Relaxed crystal structures

LiPF6 (P-31c), relaxed in r2SCAN:
{"group": "P-31c", "cell": {"a": 4.692, "c": 8.546}, "sites": [["Li", "2b", 0, 0, 0], ["P", "2c", "1/3", "2/3", 0.25], ["F", "12i", 0.6165, 0.6714, 0.1404]]}

NaPF6 (R-3), relaxed in r2SCAN:
{"group": "R-3", "cell": {"a": 7.03, "c": 6.36}, "sites": [["Na", "3b", 0, 0, 0.5], ["P", "3a", 0, 0, 0], ["F", "18f", 0.1267, -0.0874, 0.1486]]}

LiPF6 (P42/mcm), relaxed in r2SCAN:
{"group": "P4_2/mcm", "cell": {"a": 4.379, "c": 8.665}, "sites": [["Li", "2b", 0, 0, 0.25], ["P", "2c", 0.5, 0.5, 0], ["F", "4i", 0.241, 0.241, 0], ["F", "8o", 0.3137, 0.3137, 0.3682]]}
